Relaxed point defects in Os4Si7Ge (Cc)

Each is one defect in a periodic cell, named by the atoms that it adds and removes. Nearby atoms may have rearranged, and its site needn't be the most stable one. Unless it was free, the lattice is the bulk crystal's, which may come from another functional.

One interstitial Ge atom (Ge7Os24Si42, charge +2), loosely relaxed in r2SCAN:
73
Lattice="10.2374 0 0.0058 5.114 -4.0706 -8.2615 -0.0047 8.1411 -8.2644" pbc="T T T"
Si 14.042 4.277 -16.082
Si 6.438 4.268 -16.045
Os 10.236 4.596 -15.028
Ge 8.924 2.442 -14.684
Si 11.47 2.631 -14.682
Si 6.439 2.445 -14.247
Si 14.173 2.593 -14.225
Os 5.173 4.553 -13.893
Si 8.935 4.284 -12.869
Si 11.548 4.317 -12.842
Os 12.435 2.017 -12.464
Os 8.028 2.013 -12.376
Os 2.907 6.098 -12.374
Os 7.332 6.077 -12.394
Si 3.808 3.861 -11.953
Si 11.518 -0.286 -11.89
Si 8.93 -0.247 -11.928
Si 6.441 3.818 -11.924
Os 10.287 3.519 -10.899
Os 5.194 -0.579 -10.847
Si 6.456 1.563 -10.552
Ge 3.82 1.543 -10.542
Ge 8.946 5.638 -10.516
Si 11.564 5.66 -10.533
Si 8.954 1.566 -10.133
Si 11.528 1.573 -10.124
Si 3.811 5.666 -10.13
Si 6.392 5.657 -10.138
Os 10.27 -0.508 -9.769
Os 5.092 3.544 -9.836
Si 8.981 3.762 -8.765
Si 3.838 -0.28 -8.718
Si 6.447 -0.27 -8.724
Si 11.562 3.808 -8.745
Si 3.81 7.882 -8.742
Os 12.445 -2.076 -8.285
Os 2.904 1.996 -8.255
Os 7.325 1.967 -8.322
Os 2.203 6.064 -8.294
Os 8.036 -2.071 -8.232
Os 8.016 6.08 -8.193
Si 6.284 4.191 -7.968
Si 8.945 0.153 -7.82
Si 11.557 0.184 -7.785
Si 3.759 4.236 -7.813
Os 5.145 0.483 -6.754
Os 10.315 4.571 -6.745
Ge 3.834 -1.629 -6.403
Si 6.466 -1.619 -6.4
Ge 8.977 2.345 -6.421
Si 11.586 2.416 -6.398
Ge 7.667 4.609 -6.186
Si 8.947 -1.626 -5.964
Si 11.536 -1.628 -5.992
Si 3.822 2.413 -5.981
Si 6.415 2.396 -5.993
Os 10.288 0.42 -5.622
Os 5.07 4.518 -5.644
Si 3.831 0.21 -4.601
Si 6.438 0.19 -4.591
Si 1.378 4.255 -4.61
Si 9.101 4.192 -4.446
Os 2.218 2.003 -4.141
Os 8.044 1.977 -4.083
Si 8.953 -0.249 -3.66
Si 11.555 -0.251 -3.634
Os 5.155 -0.552 -2.616
Ge 3.839 1.573 -2.267
Si 6.461 1.575 -2.273
Si 1.313 1.553 -1.835
Si 8.964 1.566 -1.839
Os 10.251 -0.517 -1.478
Si 6.425 -0.234 -0.489

One interstitial Ge atom (Ge7Os24Si42, charge +4), loosely relaxed in r2SCAN:
73
Lattice="10.2374 0 0.0058 5.114 -4.0706 -8.2615 -0.0047 8.1411 -8.2644" pbc="T T T"
Si 14.021 4.261 -16.118
Os 10.248 4.6 -15.021
Ge 8.942 2.459 -14.678
Si 11.549 2.46 -14.666
Si 6.418 2.399 -14.273
Si 14.031 2.396 -14.258
Os 5.118 4.461 -13.981
Si 8.969 4.289 -12.882
Si 11.495 4.28 -12.884
Os 12.425 2.042 -12.414
Os 8.018 2.051 -12.383
Ge 5.106 6.073 -12.382
Si 8.922 -0.189 -11.943
Si 11.534 -0.204 -11.916
Si 3.75 3.785 -11.915
Si 6.469 3.776 -11.888
Os 5.14 -0.512 -10.899
Os 10.253 3.54 -10.89
Ge 3.817 1.588 -10.533
Si 6.44 1.592 -10.541
Ge 8.966 5.661 -10.518
Si 11.514 5.664 -10.518
Si 8.934 1.615 -10.12
Si 11.516 1.619 -10.116
Si 3.772 5.669 -10.03
Si 6.432 5.691 -10.009
Os 10.248 -0.448 -9.759
Os 5.128 3.626 -9.797
Si 3.813 -0.217 -8.76
Si 6.422 -0.212 -8.764
Si 8.93 3.816 -8.736
Si 11.539 3.823 -8.742
Os 12.433 -2.029 -8.29
Os 7.293 2.031 -8.293
Os 2.191 6.091 -8.296
Os 8.014 -2.02 -8.24
Os 2.912 2.04 -8.246
Os 8.014 6.098 -8.241
Si 6.438 -3.864 -7.844
Si 8.922 0.237 -7.811
Si 11.539 0.251 -7.792
Si 3.802 4.271 -7.793
Si 6.42 4.283 -7.774
Os 10.255 4.576 -6.774
Os 5.135 0.507 -6.74
Ge 3.786 -1.602 -6.506
Si 6.482 -1.568 -6.485
Ge 8.933 2.466 -6.417
Si 11.557 2.47 -6.411
Si 8.977 -1.582 -6.012
Si 11.484 -1.58 -6.017
Si 3.814 2.488 -5.996
Si 6.398 2.489 -6.004
Os 10.25 0.499 -5.645
Os 5.128 4.551 -5.641
Si 3.763 0.317 -4.654
Si 6.463 0.319 -4.635
Si 1.303 4.294 -4.617
Si 8.936 4.302 -4.61
Os 7.415 -2.013 -4.159
Os 2.195 2.043 -4.156
Os 2.799 -2.017 -4.123
Os 8.02 2.055 -4.115
Si 8.966 -0.17 -3.666
Si 11.499 -0.183 -3.645
Os 5.15 -0.436 -2.55
Ge 3.805 1.676 -2.266
Si 6.46 1.684 -2.267
Si 1.277 1.627 -1.862
Si 8.944 1.627 -1.863
Os 10.253 -0.469 -1.513
Si 3.8 -0.204 -0.428
Si 6.448 -0.199 -0.428

One interstitial Ge atom (Ge7Os24Si42, charge -2), loosely relaxed in r2SCAN:
73
Lattice="10.2374 0 0.0058 5.114 -4.0706 -8.2615 -0.0047 8.1411 -8.2644" pbc="T T T"
Si 6.407 4.29 -16.032
Si 14.046 4.261 -16.039
Os 10.27 4.557 -14.999
Ge 8.903 2.497 -14.653
Si 11.557 2.483 -14.642
Si 6.403 2.495 -14.218
Si 14.057 2.463 -14.215
Os 5.12 4.537 -13.871
Si 8.927 4.306 -12.823
Si 11.537 4.314 -12.842
Os 12.424 2.08 -12.407
Os 7.291 6.063 -12.368
Os 8.003 2.054 -12.331
Os 2.916 6.11 -12.335
Si 8.9 -0.188 -11.925
Si 11.495 -0.126 -11.904
Si 3.805 3.874 -11.914
Si 6.413 3.859 -11.88
Os 5.133 -0.498 -10.876
Os 10.25 3.57 -10.852
Ge 3.833 1.633 -10.526
Si 6.444 1.619 -10.499
Ge 8.937 5.709 -10.515
Si 11.56 5.7 -10.52
Si 8.935 1.637 -10.088
Si 11.529 1.639 -10.107
Si 3.803 5.656 -10.077
Si 6.404 5.675 -10.08
Os 10.28 -0.491 -9.838
Os 5.151 3.62 -9.727
Si 3.815 -0.238 -8.724
Si 6.408 -0.244 -8.742
Si 8.948 3.855 -8.696
Si 11.557 3.866 -8.727
Si 3.797 7.898 -8.707
Si 6.418 7.889 -8.705
Os 12.455 -2.096 -8.256
Os 2.918 2.064 -8.264
Os 2.188 6.112 -8.273
Os 8.013 -2.093 -8.24
Os 7.307 2.035 -8.231
Os 8.024 6.108 -8.208
Si 9.084 0.111 -7.955
Si 11.624 0.203 -7.825
Si 3.792 4.302 -7.789
Si 6.434 4.312 -7.754
Os 10.326 4.667 -6.755
Os 5.084 0.532 -6.726
Ge 3.834 -1.623 -6.392
Si 6.473 -1.628 -6.365
Si 11.587 2.458 -6.426
Ge 9.073 2.652 -6.302
Ge 7.802 0.61 -6.108
Si 8.962 -1.658 -5.965
Si 11.569 -1.659 -5.984
Si 3.775 2.489 -5.979
Si 6.272 2.622 -5.919
Os 10.451 0.393 -5.746
Os 5.066 4.612 -5.632
Si 3.758 0.227 -4.585
Si 1.297 4.317 -4.608
Si 8.844 4.309 -4.51
Si 6.271 0.181 -4.421
Os 2.206 2.059 -4.145
Os 7.82 2.111 -4.004
Si 11.552 -0.217 -3.672
Si 8.99 -0.145 -3.681
Os 5.089 -0.559 -2.542
Ge 3.801 1.6 -2.266
Si 6.4 1.574 -2.207
Si 1.279 1.612 -1.859
Si 8.924 1.608 -1.853
Os 10.269 -0.46 -1.487

One interstitial Ge atom (Ge7Os24Si42, charge +3, atomic moments summing to 0.8 μB), relaxed in r2SCAN:
73
Lattice="10.2374 0 0.0058 5.114 -4.0706 -8.2615 -0.0047 8.1411 -8.2644" pbc="T T T"
Si 6.437 4.267 -16.042
Os 10.233 4.6 -15.028
Ge 8.933 2.431 -14.685
Si 11.471 2.649 -14.677
Si 6.431 2.437 -14.248
Si 14.169 2.619 -14.23
Os 5.175 4.557 -13.895
Si 8.935 4.281 -12.874
Si 11.546 4.321 -12.835
Os 12.452 2.011 -12.46
Os 8.036 2.005 -12.387
Os 2.904 6.1 -12.373
Os 7.332 6.073 -12.395
Si 3.812 3.866 -11.951
Si 11.533 -0.282 -11.872
Si 8.948 -0.245 -11.943
Si 6.443 3.815 -11.928
Os 10.287 3.516 -10.898
Os 5.203 -0.583 -10.84
Si 6.461 1.562 -10.554
Ge 3.822 1.544 -10.531
Ge 8.945 5.642 -10.522
Si 11.563 5.66 -10.529
Si 8.958 1.56 -10.14
Si 11.528 1.581 -10.118
Si 3.807 5.665 -10.129
Si 6.389 5.66 -10.145
Os 10.272 -0.509 -9.772
Os 5.088 3.539 -9.84
Si 8.971 3.767 -8.784
Si 3.836 -0.279 -8.715
Si 6.452 -0.271 -8.724
Si 11.548 3.812 -8.735
Si 3.806 7.879 -8.74
Os 12.444 -2.072 -8.284
Os 7.327 1.976 -8.318
Os 2.195 6.054 -8.279
Os 8.037 -2.075 -8.234
Os 2.898 2.004 -8.247
Os 8.004 6.075 -8.196
Si 6.295 4.195 -7.998
Si 14.045 -3.858 -7.825
Si 8.945 0.147 -7.825
Si 11.557 0.183 -7.783
Si 3.769 4.235 -7.821
Os 5.145 0.483 -6.759
Os 10.239 4.572 -6.734
Ge 3.833 -1.629 -6.401
Si 6.466 -1.62 -6.402
Ge 8.966 2.315 -6.423
Si 11.575 2.415 -6.394
Ge 7.677 4.644 -6.187
Si 8.946 -1.626 -5.963
Si 11.533 -1.628 -5.989
Si 3.833 2.413 -5.984
Si 6.418 2.356 -5.991
Os 5.152 4.518 -5.657
Os 10.281 0.424 -5.616
Si 3.828 0.209 -4.602
Si 6.435 0.182 -4.587
Si 1.37 4.257 -4.603
Si 9.1 4.187 -4.416
Os 2.225 2.012 -4.147
Os 8.042 1.985 -4.087
Si 8.948 -0.25 -3.657
Si 11.555 -0.248 -3.634
Os 5.151 -0.553 -2.617
Ge 3.84 1.574 -2.269
Si 6.458 1.571 -2.272
Si 1.315 1.549 -1.834
Si 8.962 1.567 -1.835
Os 10.249 -0.519 -1.477
Si 6.417 -0.231 -0.491

One interstitial Ge atom (Ge7Os24Si42, charge +1, atomic moments summing to 0.8 μB), relaxed in r2SCAN:
73
Lattice="10.2374 0 0.0058 5.114 -4.0706 -8.2615 -0.0047 8.1411 -8.2644" pbc="T T T"
Si 14.048 4.28 -16.086
Si 6.442 4.267 -16.042
Os 10.235 4.602 -15.027
Ge 8.929 2.434 -14.681
Si 11.47 2.633 -14.682
Si 6.438 2.438 -14.25
Si 14.172 2.597 -14.225
Os 5.177 4.554 -13.895
Si 8.931 4.285 -12.866
Si 11.539 4.325 -12.842
Os 12.429 2.059 -12.467
Os 8.023 2.015 -12.375
Os 2.911 6.101 -12.374
Os 7.33 6.083 -12.396
Si 3.809 3.866 -11.952
Si 11.52 -0.273 -11.892
Si 8.926 -0.244 -11.928
Si 6.442 3.822 -11.922
Os 10.279 3.52 -10.89
Os 5.192 -0.585 -10.842
Ge 3.817 1.547 -10.551
Si 6.454 1.561 -10.55
Ge 8.943 5.646 -10.507
Si 11.567 5.661 -10.534
Si 8.951 1.568 -10.13
Si 11.524 1.581 -10.126
Si 3.815 5.666 -10.129
Si 6.395 5.661 -10.13
Os 10.269 -0.507 -9.768
Os 5.099 3.546 -9.832
Si 8.974 3.768 -8.762
Si 3.837 -0.281 -8.725
Si 6.444 -0.273 -8.722
Si 11.565 3.812 -8.749
Si 3.812 7.882 -8.741
Os 12.446 -2.074 -8.287
Os 2.902 1.992 -8.26
Os 7.322 1.955 -8.323
Os 2.212 6.069 -8.297
Os 8.034 -2.071 -8.233
Os 8.005 6.108 -8.191
Si 6.296 4.188 -7.949
Si 8.942 0.148 -7.821
Si 11.557 0.183 -7.785
Si 3.76 4.229 -7.814
Os 5.14 0.475 -6.753
Os 10.326 4.556 -6.756
Ge 3.831 -1.633 -6.404
Si 6.465 -1.621 -6.4
Ge 8.977 2.335 -6.425
Si 11.586 2.415 -6.403
Ge 7.677 4.611 -6.166
Si 8.945 -1.627 -5.963
Si 11.54 -1.631 -5.993
Si 3.819 2.408 -5.983
Si 6.415 2.389 -5.996
Os 10.293 0.41 -5.624
Os 5.062 4.494 -5.642
Si 3.831 0.209 -4.603
Si 6.434 0.186 -4.592
Si 1.376 4.254 -4.611
Si 9.099 4.177 -4.448
Os 2.216 2.001 -4.146
Os 8.041 1.958 -4.085
Si 8.957 -0.253 -3.66
Si 11.559 -0.252 -3.634
Os 5.152 -0.55 -2.612
Ge 3.839 1.575 -2.27
Si 6.462 1.579 -2.276
Si 1.318 1.555 -1.836
Si 8.963 1.562 -1.841
Os 10.265 -0.51 -1.481
Si 6.425 -0.227 -0.489

One interstitial Si atom (Ge6Os24Si43, charge +2), relaxed in r2SCAN:
73
Lattice="10.2374 0 0.0058 5.114 -4.0706 -8.2615 -0.0047 8.1411 -8.2644" pbc="T T T"
Si 14.015 4.291 -16.022
Os 10.265 4.616 -14.95
Ge 8.924 2.464 -14.647
Si 11.55 2.459 -14.633
Si 6.373 2.481 -14.229
Si 14.036 2.46 -14.214
Os 5.086 4.559 -13.853
Si 8.898 4.316 -12.841
Si 11.52 4.288 -12.836
Os 12.417 2.043 -12.384
Os 7.991 2.062 -12.364
Os 2.872 6.148 -12.266
Si 8.912 -0.176 -11.926
Si 11.525 -0.212 -11.891
Si 3.778 3.843 -11.922
Si 6.406 3.857 -11.883
Os 5.118 -0.506 -10.863
Os 10.212 3.522 -10.869
Ge 3.804 1.602 -10.502
Si 6.427 1.602 -10.522
Si 11.446 5.484 -10.526
Ge 8.899 5.676 -10.514
Si 8.907 1.6 -10.089
Si 11.504 1.607 -10.093
Si 3.911 5.541 -10.062
Si 6.41 5.684 -10.077
Os 10.253 -0.448 -9.737
Os 5.144 3.576 -9.728
Si 3.801 -0.228 -8.703
Si 6.399 -0.21 -8.704
Si 8.905 3.835 -8.712
Si 11.528 3.81 -8.683
Os 7.291 2.034 -8.259
Os 2.173 6.098 -8.31
Os 7.998 -1.991 -8.174
Os 12.423 -2.033 -8.239
Os 2.885 2.041 -8.211
Os 8.007 6.114 -8.209
Si 8.9 0.23 -7.788
Si 11.52 0.244 -7.768
Si 3.806 4.262 -7.769
Si 6.371 -3.8 -7.72
Si 6.426 4.293 -7.75
Os 5.112 0.534 -6.72
Os 10.254 4.613 -6.747
Ge 3.792 -1.585 -6.353
Si 6.412 -1.578 -6.356
Ge 8.91 2.497 -6.389
Si 11.534 2.49 -6.382
Si 11.495 -1.571 -5.963
Si 3.802 2.48 -5.959
Si 6.384 2.473 -5.963
Si 8.908 -1.589 -5.944
Os 10.194 0.506 -5.643
Os 5.119 4.56 -5.62
Si 6.407 0.249 -4.571
Si 3.825 0.295 -4.589
Si 1.277 4.326 -4.59
Si 8.923 4.316 -4.575
Os 2.177 2.096 -4.151
Os 7.294 -2.018 -4.114
Os 8.001 2.054 -4.085
Si 11.424 -0.112 -3.769
Si 8.866 -0.188 -3.651
Os 5.148 -0.52 -2.578
Si 6.44 1.633 -2.246
Ge 3.806 1.661 -2.249
Si 2.469 -0.654 -1.992
Si 1.29 1.635 -1.83
Si 8.928 1.628 -1.819
Os 10.208 -0.488 -1.47
Si 6.458 -0.211 -0.442
Si 3.918 -0.13 -0.331

One interstitial Si atom (Ge6Os24Si43, charge +4), loosely relaxed in r2SCAN:
73
Lattice="10.2374 0 0.0058 5.114 -4.0706 -8.2615 -0.0047 8.1411 -8.2644" pbc="T T T"
Si 14.019 4.269 -16.114
Os 10.249 4.601 -15.023
Ge 8.942 2.46 -14.679
Si 11.549 2.462 -14.666
Si 6.418 2.408 -14.271
Si 14.032 2.405 -14.256
Os 5.118 4.491 -13.963
Si 8.963 4.294 -12.883
Si 11.503 4.286 -12.885
Os 12.429 2.047 -12.413
Os 8.015 2.056 -12.383
Si 5.108 6.024 -12.336
Si 8.922 -0.189 -11.944
Si 11.535 -0.203 -11.919
Si 3.759 3.795 -11.915
Si 6.462 3.786 -11.886
Os 5.139 -0.514 -10.902
Os 10.255 3.548 -10.895
Ge 3.818 1.589 -10.533
Si 6.439 1.592 -10.54
Ge 8.962 5.666 -10.521
Si 11.522 5.668 -10.522
Si 8.935 1.618 -10.122
Si 11.515 1.622 -10.118
Si 3.778 5.667 -10.039
Si 6.428 5.686 -10.019
Os 10.249 -0.452 -9.762
Os 5.128 3.624 -9.794
Si 3.813 -0.218 -8.76
Si 6.422 -0.212 -8.764
Si 8.931 3.82 -8.736
Si 11.538 3.828 -8.741
Os 12.431 -2.029 -8.292
Os 7.297 2.033 -8.294
Os 2.193 6.095 -8.299
Os 8.012 -2.021 -8.239
Os 2.909 2.041 -8.247
Os 8.013 6.102 -8.244
Si 6.438 -3.858 -7.839
Si 8.921 0.235 -7.813
Si 11.538 0.25 -7.792
Si 3.801 4.271 -7.79
Si 6.421 4.284 -7.773
Os 10.254 4.582 -6.771
Os 5.137 0.513 -6.747
Ge 3.793 -1.594 -6.494
Si 6.469 -1.566 -6.473
Ge 8.934 2.464 -6.416
Si 11.557 2.469 -6.408
Si 8.969 -1.586 -6.012
Si 11.491 -1.583 -6.018
Si 3.815 2.486 -5.995
Si 6.399 2.488 -6.003
Os 10.249 0.491 -5.642
Os 5.129 4.554 -5.64
Si 3.778 0.305 -4.652
Si 6.45 0.305 -4.639
Si 1.304 4.295 -4.617
Si 8.935 4.302 -4.61
Os 7.377 -2.015 -4.156
Os 2.198 2.04 -4.157
Os 2.837 -2.016 -4.125
Os 8.017 2.05 -4.116
Si 8.959 -0.173 -3.667
Si 11.508 -0.186 -3.646
Os 5.145 -0.461 -2.58
Ge 3.805 1.667 -2.268
Si 6.46 1.677 -2.274
Si 1.277 1.627 -1.863
Si 8.945 1.626 -1.863
Os 10.253 -0.47 -1.511
Si 3.8 -0.207 -0.434
Si 6.445 -0.202 -0.436

One interstitial Si atom (Ge6Os24Si43, charge -2), loosely relaxed in r2SCAN:
73
Lattice="10.2374 0 0.0058 5.114 -4.0706 -8.2615 -0.0047 8.1411 -8.2644" pbc="T T T"
Os 10.22 4.614 -15.027
Ge 8.936 2.482 -14.667
Si 13.187 4.606 -14.696
Si 11.558 2.478 -14.599
Si 14.003 2.439 -14.26
Si 6.408 2.516 -14.28
Os 5.256 4.586 -13.845
Si 11.555 4.272 -12.868
Si 8.954 4.344 -12.835
Os 8.046 2.077 -12.358
Os 12.416 2.006 -12.346
Si 8.941 -0.167 -11.916
Si 11.543 -0.21 -11.908
Si 3.858 3.846 -11.927
Si 6.476 3.878 -11.898
Os 5.176 -0.477 -10.918
Os 10.298 3.583 -10.877
Si 6.463 1.637 -10.555
Si 11.622 5.697 -10.607
Ge 3.832 1.612 -10.539
Ge 8.991 5.777 -10.431
Si 3.836 5.687 -10.157
Si 8.958 1.643 -10.116
Si 11.528 1.639 -10.097
Si 6.407 5.66 -10.135
Os 10.282 -0.44 -9.761
Os 5.122 3.591 -9.791
Si 3.844 -0.195 -8.754
Si 6.466 -0.208 -8.766
Si 6.355 7.868 -8.781
Si 8.897 3.859 -8.739
Si 11.55 3.88 -8.746
Os 12.438 -1.979 -8.278
Os 7.322 2.006 -8.308
Os 2.23 6.112 -8.305
Os 8.065 -1.991 -8.243
Os 2.928 2.057 -8.249
Os 7.823 5.921 -8.195
Si 6.387 -3.811 -7.842
Si 8.947 0.234 -7.816
Si 11.58 0.262 -7.806
Si 6.341 4.211 -7.758
Si 3.801 4.302 -7.814
Os 5.21 0.589 -6.78
Os 10.283 4.617 -6.758
Ge 3.992 -1.441 -6.474
Si 6.525 -1.606 -6.406
Ge 8.955 2.499 -6.44
Si 11.586 2.524 -6.427
Si 8.968 -1.58 -5.984
Si 11.501 -1.52 -6.011
Si 3.838 2.491 -6.007
Si 6.426 2.495 -5.975
Os 10.279 0.533 -5.69
Os 5.097 4.536 -5.611
Si 6.479 0.25 -4.618
Si 3.86 0.287 -4.622
Si 8.944 4.333 -4.606
Si 1.331 4.359 -4.639
Os 2.98 -2.03 -4.212
Os 2.247 2.104 -4.196
Os 7.378 -1.988 -4.127
Os 8.05 2.06 -4.121
Si 11.668 -0.164 -3.78
Si 9.022 -0.189 -3.723
Os 5.149 -0.495 -2.656
Ge 3.871 1.638 -2.287
Si 6.48 1.626 -2.276
Si 1.388 1.691 -1.907
Si 9.019 1.66 -1.926
Os 10.508 -0.403 -1.734
Si 3.789 -0.207 -0.475
Si 8.834 -0.049 -0.182

One interstitial Si atom (Ge6Os24Si43, charge -1, atomic moments summing to 0.7 μB), loosely relaxed in r2SCAN:
73
Lattice="10.2374 0 0.0058 5.114 -4.0706 -8.2615 -0.0047 8.1411 -8.2644" pbc="T T T"
Os 10.218 4.616 -15.023
Ge 8.941 2.478 -14.672
Si 11.571 2.492 -14.601
Si 13.106 4.635 -14.63
Si 6.413 2.506 -14.28
Si 14.028 2.454 -14.261
Os 5.231 4.575 -13.858
Si 8.94 4.338 -12.841
Si 11.518 4.267 -12.837
Os 12.425 2.013 -12.351
Os 8.045 2.073 -12.367
Si 8.947 -0.171 -11.927
Si 11.552 -0.209 -11.91
Si 3.855 3.846 -11.922
Si 6.47 3.875 -11.908
Os 5.179 -0.48 -10.918
Os 10.286 3.572 -10.874
Si 6.467 1.637 -10.556
Si 11.613 5.698 -10.603
Ge 3.839 1.613 -10.542
Ge 8.979 5.755 -10.449
Si 3.835 5.688 -10.156
Si 8.96 1.631 -10.118
Si 11.532 1.634 -10.1
Si 6.416 5.664 -10.134
Os 10.288 -0.453 -9.761
Os 5.128 3.597 -9.789
Si 3.849 -0.193 -8.759
Si 6.472 -0.207 -8.768
Si 6.349 7.869 -8.768
Si 8.907 3.858 -8.744
Si 11.55 3.874 -8.745
Os 12.452 -1.995 -8.278
Os 7.328 2.015 -8.308
Os 2.932 2.059 -8.254
Os 2.223 6.113 -8.31
Os 8.065 -1.998 -8.244
Os 7.864 5.948 -8.186
Si 6.403 -3.819 -7.846
Si 8.948 0.233 -7.817
Si 11.585 0.263 -7.81
Si 6.358 4.231 -7.77
Si 3.805 4.304 -7.817
Os 5.209 0.584 -6.78
Os 10.28 4.615 -6.764
Ge 3.998 -1.442 -6.481
Si 6.522 -1.607 -6.409
Ge 8.956 2.501 -6.439
Si 11.588 2.519 -6.428
Si 8.963 -1.581 -5.984
Si 11.488 -1.504 -6.016
Si 3.847 2.493 -6.009
Si 6.432 2.497 -5.982
Os 10.274 0.535 -5.687
Os 5.118 4.543 -5.619
Si 3.86 0.287 -4.622
Si 6.478 0.25 -4.621
Si 8.95 4.335 -4.609
Si 1.334 4.351 -4.64
Os 2.971 -2.031 -4.229
Os 2.251 2.096 -4.195
Os 7.368 -1.992 -4.136
Os 8.051 2.062 -4.122
Si 11.654 -0.166 -3.772
Si 9.011 -0.191 -3.725
Os 5.152 -0.502 -2.652
Ge 3.871 1.634 -2.287
Si 6.479 1.625 -2.283
Si 1.382 1.684 -1.909
Si 9.019 1.662 -1.928
Os 10.479 -0.412 -1.725
Si 3.792 -0.212 -0.475
Si 8.853 -0.002 -0.124

Os in place of one Ge atom (Ge5Os25Si42, charge +2, atomic moments summing to 1.8 μB), relaxed in r2SCAN:
72
Lattice="10.2374 0 0.0058 5.114 -4.0706 -8.2615 -0.0047 8.1411 -8.2644" pbc="T T T"
Si 6.414 4.294 -16.053
Si 14.036 4.277 -16.063
Os 10.251 4.581 -15.011
Ge 8.937 2.448 -14.669
Si 11.556 2.455 -14.659
Si 6.394 2.466 -14.26
Si 14.054 2.466 -14.246
Os 5.124 4.536 -13.903
Si 8.927 4.298 -12.866
Si 11.541 4.289 -12.865
Os 8.005 2.04 -12.374
Os 12.441 2.024 -12.413
Si 8.918 -0.216 -11.946
Si 11.535 -0.228 -11.9
Si 3.803 3.864 -11.941
Si 6.419 3.854 -11.92
Os 5.134 -0.516 -10.882
Os 10.255 3.551 -10.885
Ge 3.818 1.612 -10.53
Si 6.433 1.614 -10.541
Ge 8.935 5.684 -10.535
Si 11.555 5.686 -10.538
Si 8.942 1.601 -10.152
Si 11.52 1.617 -10.118
Si 3.815 5.681 -10.126
Si 6.389 5.689 -10.122
Os 10.248 -0.469 -9.765
Os 5.133 3.6 -9.766
Si 8.933 3.85 -8.77
Si 11.562 3.851 -8.752
Si 3.813 -0.238 -8.731
Si 6.411 -0.231 -8.745
Si 3.808 7.908 -8.724
Si 6.414 7.907 -8.733
Os 12.43 -2.053 -8.278
Os 7.312 2.023 -8.272
Os 2.191 6.097 -8.286
Os 8.014 -2.021 -8.231
Os 2.89 2.036 -8.238
Os 8.013 6.109 -8.243
Si 8.961 0.192 -7.797
Si 11.566 0.204 -7.797
Si 3.796 4.276 -7.807
Si 6.411 4.309 -7.791
Os 5.128 0.524 -6.76
Os 10.235 4.565 -6.757
Os 8.899 2.478 -6.453
Ge 3.824 -1.619 -6.408
Si 6.433 -1.606 -6.4
Si 11.558 2.45 -6.404
Si 8.936 -1.644 -5.968
Si 11.515 -1.617 -5.986
Si 3.814 2.45 -5.984
Si 6.394 2.469 -5.974
Os 10.213 0.488 -5.612
Os 5.131 4.528 -5.635
Si 3.807 0.231 -4.602
Si 6.398 0.219 -4.596
Si 1.31 4.302 -4.594
Si 8.923 4.292 -4.604
Os 2.193 2.036 -4.15
Os 2.89 -2.028 -4.116
Os 7.317 -2.029 -4.145
Os 8.027 2.023 -4.098
Si 8.922 -0.231 -3.646
Si 11.545 -0.226 -3.647
Os 5.128 -0.516 -2.62
Ge 3.814 1.607 -2.263
Si 6.433 1.594 -2.258
Si 1.279 1.62 -1.855
Si 8.935 1.613 -1.839
Os 10.25 -0.466 -1.509

Os in place of one Ge atom (Ge5Os25Si42, charge -2, atomic moments summing to 1.7 μB), loosely relaxed in r2SCAN:
72
Lattice="10.2374 0 0.0058 5.114 -4.0706 -8.2615 -0.0047 8.1411 -8.2644" pbc="T T T"
Si 14.043 4.27 -16.06
Os 10.263 4.581 -15.015
Si 11.57 2.442 -14.68
Ge 8.957 2.453 -14.682
Si 6.429 2.514 -14.258
Si 14.075 2.439 -14.231
Os 5.136 4.558 -13.906
Si 8.943 4.303 -12.867
Si 11.553 4.279 -12.868
Os 12.431 2.011 -12.439
Os 8.025 2.054 -12.39
Os 2.906 6.1 -12.383
Si 8.927 -0.206 -11.962
Si 3.803 3.848 -11.958
Si 11.545 -0.242 -11.925
Si 6.423 3.854 -11.925
Os 5.144 -0.527 -10.903
Os 10.269 3.556 -10.888
Ge 3.813 1.579 -10.576
Si 6.415 1.595 -10.598
Ge 8.947 5.668 -10.524
Si 11.572 5.686 -10.539
Si 8.919 1.618 -10.144
Si 11.515 1.605 -10.133
Si 3.827 5.679 -10.132
Si 6.396 5.682 -10.122
Os 10.237 -0.461 -9.766
Os 5.117 3.597 -9.801
Si 6.398 -0.234 -8.777
Si 3.81 -0.239 -8.744
Si 9 3.824 -8.677
Si 11.574 3.86 -8.738
Os 7.239 1.997 -8.377
Os 12.434 -2.054 -8.264
Os 2.883 2.026 -8.261
Os 2.229 6.116 -8.305
Os 8.019 6.11 -8.256
Os 8.018 -2.003 -8.234
Si 6.44 -3.832 -7.794
Si 11.539 0.216 -7.773
Si 8.97 0.254 -7.787
Si 3.809 4.264 -7.824
Si 6.434 4.266 -7.801
Os 5.124 0.523 -6.762
Os 10.356 4.702 -6.768
Os 8.894 2.486 -6.556
Ge 3.828 -1.607 -6.412
Si 6.444 -1.584 -6.399
Si 11.46 2.468 -6.433
Si 8.947 -1.629 -5.973
Si 11.524 -1.621 -5.974
Si 3.816 2.456 -6.003
Si 6.505 2.473 -5.985
Os 5.128 4.535 -5.658
Os 10.245 0.415 -5.589
Si 8.913 4.182 -4.763
Si 3.82 0.236 -4.608
Si 6.411 0.229 -4.593
Si 1.31 4.303 -4.621
Os 2.213 2.035 -4.157
Os 7.325 -2.042 -4.145
Os 7.983 1.969 -4.008
Si 11.554 -0.232 -3.653
Si 8.931 -0.221 -3.646
Os 5.133 -0.522 -2.614
Ge 3.822 1.619 -2.272
Si 6.436 1.606 -2.242
Si 1.278 1.619 -1.873
Si 8.943 1.607 -1.842
Os 10.275 -0.477 -1.489
Si 3.824 -0.216 -0.467
Si 6.429 -0.229 -0.474
